Relaxed surfaces of FeS (P4/nmm)

Miller indices refer to the conventional cell with roughly a = 3.8 Å, c = 5.2 Å. A slab's termination, or an adsorbate's site, needn't be the most stable one. Unless it was free, the lattice is the bulk crystal's, which may come from another functional.

A (001) slab (12 Fe and 12 S atoms), relaxed in r2SCAN:
24
Lattice="5.3297 0 0 0 5.5327 0 0 0 27.2255" pbc="T T F"
S 3.997 1.383 7.077
S 1.332 4.15 7.077
Fe 0 0 8.336
Fe 2.665 0 8.336
Fe 0 2.766 8.336
Fe 2.665 2.766 8.336
S 1.332 1.383 9.594
S 3.997 4.15 9.594
S 3.997 1.383 12.356
S 1.332 4.15 12.356
Fe 0 0 13.613
Fe 2.665 0 13.613
Fe 0 2.766 13.613
Fe 2.665 2.766 13.613
S 1.332 1.383 14.87
S 3.997 4.15 14.87
S 3.997 1.383 17.632
S 1.332 4.15 17.632
Fe 0 0 18.89
Fe 2.665 0 18.89
Fe 0 2.766 18.89
Fe 2.665 2.766 18.89
S 1.332 1.383 20.149
S 3.997 4.15 20.149
